Relaxed structures from a DFT study of these cases:
- Ti on Zn's site with added H near the interface of amorphous HfO2 on amorphous InGaZn4O7
- Ti on Zn's site near the interface of amorphous HfO2 on amorphous InGaZn4O7

They can include metastable forms and reference structures, such as a clean host or a free molecule. Learned potentials proposed many of the starting structures, and made any amorphous part.

A periodic cell (Ga11HHf40In11O157TiZn43, charge +3), relaxed in r2SCAN:
264
Lattice="11 0 0 0 11 0 0 0 26.5684" pbc="T T T"
O 4.416 8.621 0.12
O 2.973 6.479 0.639
O 10.982 7.122 0.55
In 1.533 2.501 0.853
O 6.814 8.98 0.87
O 9.74 9.501 0.873
Zn 0.187 10.785 1.026
Zn 7.34 7.104 1.075
O 6.178 5.545 1.299
Zn 5.892 1.801 1.447
Zn 2.847 8.376 1.358
O 1.343 4.466 1.486
O 1.86 9.956 1.547
In 8.012 10.534 1.546
O 5.169 10.98 1.537
Zn 4.413 5.964 1.922
O 10.891 1.566 2.003
Zn 3.334 0.034 2.199
Zn 10.186 7.929 2.159
O 7.804 1.448 2.289
Zn 5.571 9.158 2.42
O 2.633 1.838 2.514
O 5.402 3.241 2.629
O 8.921 4.123 2.586
Zn 6.948 4.348 2.635
Ga 9.322 2.362 2.697
O 8.436 7.231 2.748
O 4.295 7.808 2.799
Zn 1.462 5.135 3.256
O 3.441 5.435 3.611
O 7.043 9.946 3.565
Zn 0.98 1.82 3.734
O 0.104 6.469 3.658
In 3.724 3.202 3.762
O 10.246 9.13 3.92
In 9.079 5.657 4.055
O 3.962 10.527 4.067
Zn 8.185 8.604 4.319
Zn 5.767 0.166 4.407
Ga 3.667 7.131 4.422
O 9.944 1.872 4.455
O 1.716 3.495 4.489
O 7.135 4.832 4.574
O 2.18 8.31 4.576
Zn 10.086 10.934 4.596
Ga 0.395 7.904 4.774
O 5.006 2.002 5.04
O 1.206 0.246 5.133
Ga 2.679 10.001 5.196
Zn 6.349 3.318 5.373
O 8.251 7.172 5.623
O 10.011 4.882 5.849
O 4.906 7.245 5.805
Zn 9.483 2.996 6.04
Zn 1.006 4.551 6.007
Zn 6.575 6.111 5.993
O 8.866 10.511 6.045
O 2.185 6.004 6.395
O 5.947 10.791 6.447
O 0.027 7.923 6.584
Ga 1.1 1.211 6.723
O 7.693 2.409 6.732
Zn 4.589 1.265 6.755
O 5.371 4.5 6.781
Zn 5.246 8.937 6.816
Ga 7.622 0.506 6.933
O 3.206 9.421 6.918
O 0.319 2.833 6.988
Zn 3.954 5.723 7.074
Zn 10.022 9.525 7.192
In 9.428 6.474 7.252
O 2.795 1.054 7.456
Zn 1.892 7.568 7.573
O 0.195 0.035 7.869
O 7.617 5.494 7.98
In 6.534 3.647 8.347
O 6.212 8.272 8.382
O 5.171 2.021 8.492
Ga 2.639 10.341 8.52
O 9.188 8.359 8.597
O 10.639 5.501 8.721
O 3.531 6.8 8.745
O 7.793 0.246 8.751
Zn 0.358 3.675 8.785
O 1.569 8.859 9.051
Zn 3.265 2.257 9.215
O 2.204 3.836 9.329
Zn 5.77 0.577 9.566
Ga 0.3 0.763 9.568
In 6.709 6.443 9.587
Zn 4.526 8.254 9.633
O 4.253 10.205 9.591
O 10.334 2.275 9.847
In 7.507 9.343 9.792
O 2.114 0.67 9.922
O 5.3 4.884 10.011
In 10.674 8.752 9.985
In 3.244 5.358 10.227
Zn 8.275 1.451 10.376
O 7.306 3.154 10.375
Ga 10.202 5.775 10.438
O 8.412 6.077 10.887
O 6.165 7.99 10.912
O 10.767 10.618 10.865
O 6.892 0.071 11.068
O 4.053 2.135 11.097
O 0.369 7.114 11.087
Zn 5.554 3.385 11.365
O 8.883 8.87 11.373
In 3.55 10.957 11.53
Zn 8.341 4.23 11.645
O 3.723 7.503 11.579
H 1.1 10.072 11.571
O 10.421 4.41 11.65
Zn 10.66 2.474 11.814
Ti 1.958 7.588 12.018
O 1.872 9.624 12.033
O 2.229 5.48 12.152
O 8.988 1.515 12.333
Zn 9.364 10.554 12.254
Zn 2.729 2.413 12.466
Zn 8.307 7.39 12.502
Ga 5.24 8.065 12.63
O 4.898 9.865 12.665
O 0.962 1.794 13.014
Zn 6.532 10.896 12.981
O 5.083 4.096 13.134
Zn 0.315 5.429 13.101
O 6.58 7.042 13.425
O 3.658 0.924 13.513
O 8.165 4.115 13.547
Zn 3.428 5.061 13.703
O 1.521 7.442 13.706
O 6.52 1.704 13.838
O 9.695 6.629 13.76
Ga 8.281 2.297 13.947
O 10.265 9.975 13.872
Zn 1.021 10.94 13.946
Zn 6.456 5.095 13.98
O 7.296 9.617 14.249
O 2.864 3.243 14.262
Zn 10.702 8.154 14.45
O 10.88 4.3 14.644
O 4.535 8.211 14.627
Zn 4.109 10.287 14.648
Hf 4.782 2.274 14.713
Hf 1.08 2.752 15.041
O 2.202 9.798 15.03
O 9.404 1.551 15.199
Hf 9.236 5.3 15.382
O 3.04 5.806 15.433
Hf 8.83 10.309 15.421
Hf 6.553 7.871 15.54
O 7.256 5.901 15.602
Hf 2.622 7.787 15.55
O 1 0.942 15.728
O 4.785 0.737 16.029
O 5.05 3.824 16
O 0.675 7.703 16.116
O 8.55 8.296 16.062
O 8.214 3.739 16.187
O 7.591 0.466 16.517
O 10.4 9.889 16.592
O 1.86 3.387 16.776
O 5.369 6.638 16.972
O 5.904 9.156 16.972
Hf 1.399 10.38 17.022
O 9.777 6 17.141
Hf 3.379 4.729 17.168
Hf 8.771 2.072 17.264
O 2.946 8.86 17.252
Hf 6.618 4.725 17.392
Hf 10.229 7.977 17.548
Hf 5.894 0.13 17.677
O 10.244 3.503 18.07
O 2.068 0.81 18.169
O 10.248 0.983 18.248
Hf 4.538 7.971 18.226
O 7.269 2.917 18.319
O 2.999 6.341 18.321
Hf 0.932 2.374 18.54
O 4.905 4.326 18.482
O 7.672 5.824 18.717
O 0.472 9.352 18.683
O 8.802 8.7 18.886
O 7.562 0.383 18.966
O 4.813 9.933 18.982
O 5.141 1.544 19.203
O 2.33 3.899 19.169
Hf 9.562 5.137 19.199
O 0.222 6.771 19.208
Hf 9.383 10.637 19.595
O 5.662 7.447 19.842
Hf 4.208 3.292 20.092
Hf 1.812 5.72 20.115
Hf 7.227 2.043 20.336
Hf 7.691 7.752 20.303
O 8.657 3.678 20.394
O 0.639 2.068 20.514
Hf 1.155 8.893 20.488
Hf 4.4 0.043 20.565
O 2.439 10.413 20.601
O 2.75 7.598 20.659
O 9.011 1.175 20.833
O 10.948 4.707 20.753
O 8.979 6.436 20.924
O 5.912 3.476 21.1
O 10.895 10.421 21.064
O 3.37 1.753 21.17
O 3.549 4.998 21.204
O 8.376 9.556 21.261
O 6.2 0.563 21.43
Hf 10.016 2.791 21.597
Hf 4.712 7.419 21.694
Hf 1.612 0.835 21.866
O 4.734 9.489 21.88
O 10.97 7.995 22.048
O 6.735 8.027 22.16
O 1.406 5.938 22.32
Hf 10.198 5.936 22.493
O 5.759 5.924 22.64
O 7.861 2.57 22.656
Hf 6.609 10.072 22.725
O 1.702 3.191 22.917
Hf 9.926 9.903 22.872
O 10.852 1.18 22.971
Hf 6.544 4.106 22.978
O 1.605 9.719 22.971
Hf 2.913 4.636 23.142
O 10.299 3.981 23.233
O 8.276 5.514 23.432
O 3.586 7.336 23.37
Hf 1.549 7.703 23.474
O 8.306 10.917 23.549
O 4.621 3.504 23.628
O 2.455 0.973 23.76
O 8.862 8.292 23.777
Hf 7.126 7.108 24.096
O 5.733 0.615 24.223
Hf 0.509 2.497 24.526
O 10.961 6.737 24.472
O 6.067 8.917 24.495
Hf 7.763 1.531 24.651
O 2.45 5.701 24.834
O 10.796 9.704 24.755
Hf 4.085 1.897 24.859
Zn 9.128 4.183 24.927
O 7.186 3.595 24.966
Hf 1.865 10.446 24.974
O 9.541 2.114 25.137
O 5.622 6.129 25.247
O 2.16 8.436 25.287
Hf 3.933 7.167 25.453
O 2.393 2.946 25.556
Hf 9.868 8.112 25.646
O 3.67 0.047 25.789
O 10.97 4.132 25.76
O 8.214 7 25.899
O 0.85 0.895 26.038
Hf 5.566 10.202 26.05
Zn 5.911 4.408 26.25
O 7.283 0.409 26.302
O 5.108 2.62 26.403
Hf 1.111 5.637 26.419

A periodic cell (Ga11HHf40In11O157TiZn43, net moment 1 μB), relaxed in r2SCAN:
264
Lattice="11 0 0 0 11 0 0 0 26.5684" pbc="T T T"
O 4.384 8.607 0.114
O 2.946 6.458 0.642
O 10.942 7.105 0.55
In 1.471 2.513 0.846
O 6.759 8.961 0.914
O 9.704 9.482 0.877
Zn 0.125 10.79 1.047
Zn 7.327 7.103 1.11
O 6.167 5.542 1.302
Zn 5.892 1.786 1.44
Zn 2.85 8.36 1.43
O 1.867 9.973 1.359
O 1.281 4.474 1.468
O 5.163 10.972 1.511
In 7.978 10.5 1.592
O 10.853 1.566 2.011
Zn 4.417 5.997 1.956
Zn 3.312 0.048 2.13
Zn 10.161 7.914 2.178
O 7.792 1.439 2.295
O 2.619 1.844 2.47
Zn 5.516 9.137 2.508
O 5.398 3.237 2.582
O 8.906 4.131 2.632
Ga 9.293 2.365 2.747
Zn 6.928 4.359 2.673
O 8.412 7.247 2.774
O 4.211 7.793 2.84
Zn 1.459 5.167 3.217
O 3.444 5.404 3.582
O 0.1 6.505 3.638
O 7.027 9.949 3.575
Zn 0.974 1.833 3.716
In 3.726 3.204 3.735
O 10.245 9.169 3.899
O 3.974 10.559 3.987
In 9.052 5.692 4.106
Zn 5.77 0.228 4.384
O 1.703 3.517 4.43
Zn 8.182 8.653 4.409
O 9.945 1.887 4.487
O 2.172 8.356 4.536
O 7.108 4.864 4.593
Ga 3.596 7.036 4.571
Zn 10.112 10.95 4.662
Ga 0.392 7.949 4.762
O 5.01 2.041 5.025
O 1.256 0.297 5.094
Ga 2.718 10.026 5.154
Zn 6.372 3.337 5.43
O 5.054 7.388 5.645
O 8.272 7.187 5.654
Zn 1.043 4.661 5.907
O 10.051 4.956 5.874
Zn 6.525 6.139 6.043
Zn 9.552 3.056 6.086
O 8.881 10.438 6.071
O 2.375 6.083 6.182
O 5.986 10.84 6.396
O 0.095 7.939 6.574
Ga 1.171 1.324 6.659
O 7.76 2.422 6.719
Zn 5.351 8.967 6.708
Zn 4.643 1.303 6.765
O 5.399 4.495 6.823
Ga 7.667 0.514 6.929
O 0.424 2.963 6.934
O 3.25 9.479 6.879
Zn 3.75 5.288 7.343
In 9.463 6.557 7.314
Zn 10.145 9.566 7.266
O 2.835 1.118 7.448
Zn 2.062 7.655 7.491
O 0.176 0.21 7.764
O 7.651 5.524 7.992
O 6.352 8.351 8.318
In 6.623 3.644 8.373
O 5.223 2.047 8.486
Ga 2.634 10.426 8.493
O 3.673 6.866 8.609
Zn 0.619 3.906 8.704
O 9.311 8.412 8.669
O 7.735 0.294 8.752
O 2.591 4.115 8.796
O 10.719 5.641 8.803
O 1.522 8.969 8.913
Zn 3.305 2.346 9.192
Zn 4.609 8.365 9.361
Ga 0.273 0.924 9.475
Zn 5.746 0.571 9.569
In 6.676 6.459 9.581
O 4.219 10.257 9.573
O 10.702 2.595 9.829
In 7.594 9.364 9.781
O 2.06 0.709 9.91
O 5.301 4.902 10.051
In 10.791 8.902 10.108
In 3.264 5.489 10.301
Zn 8.231 1.384 10.441
O 7.348 3.142 10.408
H 2.05 6.843 10.394
Ga 10.178 5.897 10.508
O 10.221 10.858 10.481
O 5.953 7.996 10.836
O 8.345 6.115 10.911
O 4.031 2.144 11.05
O 6.856 0.046 11.086
Zn 5.547 3.379 11.347
O 0.129 7.268 11.348
In 3.447 0.01 11.537
O 8.802 8.913 11.464
Zn 8.348 4.264 11.672
O 10.374 4.535 11.744
Zn 10.74 2.604 11.787
O 1.954 9.462 11.884
Ti 1.964 7.698 11.96
O 2.266 4.656 12.102
Zn 9.38 10.608 12.243
O 9.059 1.597 12.308
O 3.705 6.965 12.272
Zn 2.704 2.705 12.408
Zn 8.302 7.404 12.543
Ga 5.201 8.018 12.592
O 4.805 9.813 12.654
O 0.987 1.856 13.046
Zn 6.468 10.818 12.969
Zn 0.52 5.375 13.108
O 5.164 4.022 13.173
O 6.545 7.064 13.448
O 3.677 0.98 13.478
O 8.185 4.124 13.602
Zn 3.531 5.153 13.586
O 1.401 7.175 13.653
O 6.553 1.633 13.827
Zn 0.971 0.035 13.912
Ga 8.283 2.292 13.894
O 9.547 6.681 13.887
O 10.255 10.001 13.853
Zn 6.481 5.114 14
Zn 10.728 8.145 14.332
O 7.241 9.604 14.304
O 2.965 3.261 14.408
Zn 4.084 10.315 14.613
Hf 4.814 2.271 14.684
O 10.937 4.327 14.692
O 4.546 8.308 14.795
O 2.14 9.803 14.91
Hf 1.174 2.796 15.061
O 9.335 1.532 15.2
Hf 9.263 5.308 15.38
O 3.109 5.835 15.39
Hf 2.592 7.792 15.41
Hf 8.797 10.331 15.41
O 7.262 5.926 15.641
Hf 6.538 7.886 15.552
O 1.001 0.983 15.743
O 4.785 0.72 16.034
O 5.126 3.814 16.02
O 0.653 7.771 16.086
O 8.515 8.358 16.146
O 8.211 3.775 16.242
O 7.585 0.44 16.587
O 10.382 9.949 16.563
O 1.877 3.426 16.859
O 5.335 6.557 17.018
Hf 1.385 10.353 16.965
Hf 3.434 4.747 17.099
O 5.921 9.101 17.066
Hf 8.761 2.085 17.237
O 9.792 6.025 17.176
O 2.902 8.804 17.176
Hf 6.607 4.711 17.393
Hf 10.187 8.021 17.488
Hf 5.858 0.087 17.691
O 10.246 3.508 18.081
O 2.021 0.768 18.166
Hf 4.475 7.935 18.205
O 10.174 0.996 18.285
O 7.243 2.848 18.326
O 2.98 6.271 18.349
O 4.88 4.273 18.497
Hf 0.918 2.35 18.555
O 0.434 9.38 18.63
O 7.656 5.816 18.757
O 8.813 8.666 18.928
O 7.469 0.272 19.048
O 4.687 9.911 18.958
O 5.095 1.507 19.227
Hf 9.544 5.126 19.209
O 2.285 3.817 19.3
O 0.273 6.848 19.306
Hf 9.338 10.619 19.597
O 5.627 7.444 19.834
Hf 4.173 3.242 20.095
Hf 1.815 5.678 20.129
Hf 7.184 1.994 20.335
Hf 7.662 7.712 20.297
O 8.632 3.645 20.38
Hf 1.073 8.787 20.412
O 0.6 2.002 20.529
O 2.385 10.326 20.61
Hf 4.343 10.982 20.572
O 2.729 7.578 20.667
O 10.922 4.686 20.75
O 8.967 1.137 20.852
O 8.962 6.413 20.943
O 5.883 3.429 21.115
O 10.859 10.346 21.057
O 3.326 1.683 21.196
O 3.576 5.02 21.216
O 8.332 9.524 21.287
O 6.145 0.532 21.451
Hf 9.987 2.755 21.589
Hf 4.684 7.362 21.682
Hf 1.57 0.743 21.87
O 4.709 9.439 21.883
O 10.948 7.971 22.064
O 6.706 7.978 22.16
O 1.393 5.917 22.324
Hf 10.189 5.909 22.5
O 7.849 2.542 22.664
O 5.746 5.881 22.651
Hf 6.588 10.034 22.718
O 1.706 3.205 22.928
Hf 9.898 9.864 22.875
O 10.815 1.15 22.957
Hf 6.528 4.065 22.987
O 1.576 9.718 23.031
Hf 2.922 4.636 23.148
O 10.289 3.949 23.218
O 8.266 5.482 23.45
O 3.575 7.308 23.376
Hf 1.541 7.696 23.465
O 4.609 3.47 23.629
O 8.281 10.884 23.556
O 2.354 0.969 23.805
O 8.843 8.252 23.776
Hf 7.1 7.076 24.101
O 5.721 0.591 24.233
Hf 0.518 2.459 24.503
O 10.949 6.718 24.476
O 6.067 8.892 24.501
Hf 7.745 1.493 24.663
O 2.441 5.671 24.839
O 10.748 9.694 24.778
Hf 4.056 1.871 24.859
Zn 9.124 4.136 24.917
O 7.17 3.566 24.977
Hf 1.828 10.416 25.049
O 9.529 2.092 25.117
O 5.592 6.102 25.25
O 2.119 8.389 25.292
Hf 3.903 7.144 25.473
O 2.388 2.922 25.57
O 10.972 4.103 25.741
Hf 9.84 8.095 25.656
O 3.662 0.022 25.771
O 8.176 7.001 25.912
O 0.802 0.896 26.049
Hf 5.557 10.175 26.067
O 7.292 0.368 26.311
Zn 5.898 4.387 26.273
O 5.099 2.59 26.382
Hf 1.085 5.638 26.403

A periodic cell (Ga11HHf40In11O157TiZn43, net moment 1 μB), relaxed in r2SCAN:
264
Lattice="11 0 0 0 11 0 0 0 26.5684" pbc="T T T"
O 4.395 8.594 0.129
O 10.951 7.098 0.544
O 2.953 6.45 0.658
In 1.494 2.492 0.863
O 6.772 8.956 0.903
O 9.713 9.477 0.863
Zn 0.139 10.778 1.049
Zn 7.331 7.093 1.099
O 6.166 5.536 1.29
Zn 2.861 8.345 1.441
O 1.879 9.958 1.36
Zn 5.873 1.78 1.464
O 1.284 4.454 1.484
O 5.157 10.961 1.517
In 7.987 10.498 1.582
O 10.86 1.552 2.001
Zn 4.416 5.954 1.965
Zn 3.311 0.029 2.163
Zn 10.171 7.906 2.171
O 7.785 1.439 2.269
O 2.614 1.824 2.501
Zn 5.528 9.127 2.485
O 5.363 3.252 2.573
O 8.901 4.122 2.578
Ga 9.292 2.358 2.714
Zn 6.922 4.339 2.653
O 8.417 7.234 2.751
O 4.245 7.772 2.857
Zn 1.438 5.127 3.253
O 3.424 5.389 3.583
O 0.095 6.493 3.624
O 7.021 9.94 3.565
Zn 0.959 1.823 3.74
In 3.72 3.186 3.772
O 10.238 9.144 3.89
O 3.955 10.534 4.018
In 9.066 5.664 4.064
Zn 5.758 0.179 4.417
Zn 8.19 8.64 4.37
O 9.927 1.878 4.455
O 1.698 3.495 4.467
Ga 3.556 7.038 4.53
O 2.151 8.356 4.495
O 7.12 4.844 4.568
Zn 10.096 10.939 4.621
Ga 0.383 7.924 4.763
O 5.024 2.007 5.02
O 1.204 0.257 5.107
Ga 2.684 10.01 5.174
Zn 6.378 3.32 5.415
O 8.277 7.176 5.615
O 10.051 4.913 5.836
O 4.929 7.244 5.791
Zn 1.055 4.603 5.985
Zn 6.589 6.116 6.022
O 8.846 10.446 6.021
Zn 9.514 3.024 6.058
O 2.306 6.099 6.176
O 5.947 10.792 6.434
O 0.073 7.936 6.583
Ga 1.125 1.238 6.702
O 7.724 2.403 6.71
Zn 4.62 1.3 6.762
O 5.367 4.468 6.785
Zn 5.254 8.926 6.805
Ga 7.636 0.501 6.911
O 3.191 9.404 6.894
O 0.359 2.873 6.954
Zn 3.991 5.724 7.113
Zn 10.05 9.54 7.214
In 9.448 6.494 7.268
O 2.817 1.036 7.415
Zn 1.955 7.642 7.525
O 0.173 0.086 7.832
O 7.615 5.522 7.936
In 6.555 3.656 8.371
O 6.204 8.286 8.387
O 5.175 2.031 8.505
Ga 2.666 10.37 8.519
O 9.213 8.378 8.602
O 7.798 0.27 8.736
O 10.647 5.508 8.732
O 3.498 6.824 8.688
Zn 0.38 3.697 8.764
O 1.593 8.903 9.07
Zn 3.28 2.306 9.207
O 2.251 3.905 9.185
Zn 5.799 0.565 9.543
Ga 0.303 0.802 9.536
In 6.727 6.454 9.585
Zn 4.535 8.261 9.623
O 4.266 10.225 9.599
O 10.343 2.322 9.843
In 7.55 9.362 9.781
O 2.122 0.723 9.891
O 5.3 4.917 10.015
In 10.698 8.758 10.019
In 3.227 5.398 10.231
Zn 8.291 1.49 10.363
O 7.315 3.183 10.423
Ga 10.228 5.783 10.461
O 10.754 10.666 10.83
O 8.419 6.079 10.894
O 6.256 8.032 10.922
O 6.924 0.104 11.075
O 4.031 2.199 11.11
O 0.291 7.132 11.148
Zn 5.546 3.432 11.371
O 8.899 8.906 11.404
In 3.572 0.022 11.529
O 3.812 7.533 11.499
H 1.149 10.171 11.544
Zn 8.373 4.25 11.677
O 10.442 4.45 11.723
Zn 10.693 2.52 11.801
Ti 2.023 7.62 11.962
O 1.861 9.786 12.123
O 2.297 5.376 12.187
Zn 9.383 10.595 12.236
O 9.023 1.553 12.344
Zn 2.732 2.514 12.483
Zn 8.311 7.4 12.476
Ga 5.273 8.086 12.572
O 4.896 9.883 12.695
O 0.978 1.844 13.033
Zn 6.552 10.895 12.965
Zn 0.412 5.503 13.136
O 5.117 4.062 13.208
O 6.571 7.057 13.432
O 3.693 0.978 13.524
O 8.194 4.137 13.601
Zn 3.447 5.068 13.741
O 1.451 7.336 13.726
O 9.629 6.663 13.823
O 6.551 1.684 13.88
Ga 8.296 2.309 13.928
O 10.253 10.016 13.888
Zn 1.075 10.929 13.855
Zn 6.484 5.125 13.969
O 2.88 3.252 14.338
O 7.244 9.616 14.293
Zn 10.729 8.177 14.366
Zn 4.131 10.3 14.635
Hf 4.804 2.282 14.72
O 10.905 4.33 14.689
O 4.523 8.202 14.662
Hf 1.079 2.747 15.046
O 2.232 9.817 15.016
O 9.383 1.585 15.227
Hf 9.251 5.316 15.383
Hf 8.805 10.339 15.405
O 3.049 5.803 15.504
Hf 2.595 7.777 15.463
Hf 6.54 7.879 15.53
O 7.256 5.92 15.622
O 0.984 0.924 15.704
O 4.79 0.734 16.049
O 5.048 3.81 16.066
O 0.652 7.849 16.139
O 8.521 8.334 16.105
O 8.206 3.784 16.253
O 7.58 0.477 16.551
O 10.325 9.968 16.628
O 1.852 3.356 16.817
O 5.378 6.6 17.016
O 5.88 9.139 16.985
Hf 1.365 10.337 16.962
Hf 3.379 4.691 17.198
O 9.803 6.028 17.168
O 2.911 8.79 17.238
Hf 8.758 2.091 17.263
Hf 6.601 4.73 17.403
Hf 10.165 8.024 17.513
Hf 5.878 0.105 17.684
O 10.257 3.518 18.081
O 2.022 0.752 18.151
Hf 4.502 7.943 18.213
O 10.198 1.019 18.296
O 7.245 2.88 18.343
O 3.005 6.283 18.395
Hf 0.923 2.334 18.545
O 4.902 4.299 18.535
O 0.388 9.393 18.671
O 7.672 5.817 18.754
O 8.768 8.677 18.914
O 7.522 0.32 19.011
O 4.771 9.901 18.978
O 5.104 1.509 19.221
O 2.327 3.841 19.215
Hf 9.561 5.124 19.211
O 0.276 6.846 19.306
Hf 9.371 10.614 19.592
O 5.64 7.434 19.85
Hf 4.195 3.242 20.114
Hf 1.828 5.686 20.138
Hf 7.215 2.003 20.345
Hf 7.67 7.712 20.313
O 8.656 3.647 20.39
Hf 1.089 8.796 20.429
O 0.643 2.014 20.53
O 2.407 10.331 20.594
Hf 4.365 10.985 20.571
O 10.95 4.679 20.744
O 2.732 7.574 20.704
O 8.998 1.138 20.851
O 8.979 6.413 20.946
O 5.901 3.429 21.122
O 10.885 10.361 21.072
O 3.347 1.684 21.205
O 3.561 4.984 21.223
O 8.361 9.524 21.282
O 6.173 0.524 21.435
Hf 10.022 2.754 21.589
Hf 4.696 7.381 21.696
Hf 1.591 0.738 21.877
O 4.712 9.451 21.9
O 10.96 7.978 22.065
O 6.716 7.998 22.17
O 1.397 5.913 22.336
Hf 10.2 5.908 22.51
O 5.763 5.886 22.632
O 7.85 2.538 22.662
Hf 6.593 10.047 22.734
O 1.713 3.201 22.944
Hf 9.903 9.868 22.874
O 10.834 1.153 22.958
Hf 6.543 4.071 22.993
O 1.619 9.712 23.022
O 10.294 3.949 23.216
Hf 2.926 4.634 23.163
O 3.583 7.279 23.385
O 8.274 5.484 23.451
Hf 1.552 7.695 23.467
O 4.621 3.475 23.637
O 8.292 10.89 23.556
O 2.37 0.966 23.808
O 8.847 8.259 23.777
Hf 7.108 7.078 24.103
O 5.73 0.585 24.217
Hf 0.529 2.449 24.517
O 10.953 6.717 24.468
O 6.066 8.888 24.506
Hf 7.752 1.496 24.668
O 10.773 9.68 24.762
Hf 4.068 1.867 24.859
Zn 9.137 4.136 24.922
O 2.447 5.659 24.86
O 7.187 3.568 24.979
Hf 1.848 10.409 25.047
O 9.539 2.085 25.119
O 5.6 6.092 25.238
O 2.139 8.383 25.292
Hf 3.91 7.131 25.485
O 2.403 2.911 25.585
O 10.98 4.098 25.74
Hf 9.85 8.092 25.652
O 3.677 0.015 25.767
O 8.187 6.994 25.905
O 0.816 0.883 26.047
Hf 5.563 10.167 26.072
O 7.298 0.351 26.298
Zn 5.907 4.377 26.271
O 5.124 2.572 26.377
Hf 1.094 5.621 26.425
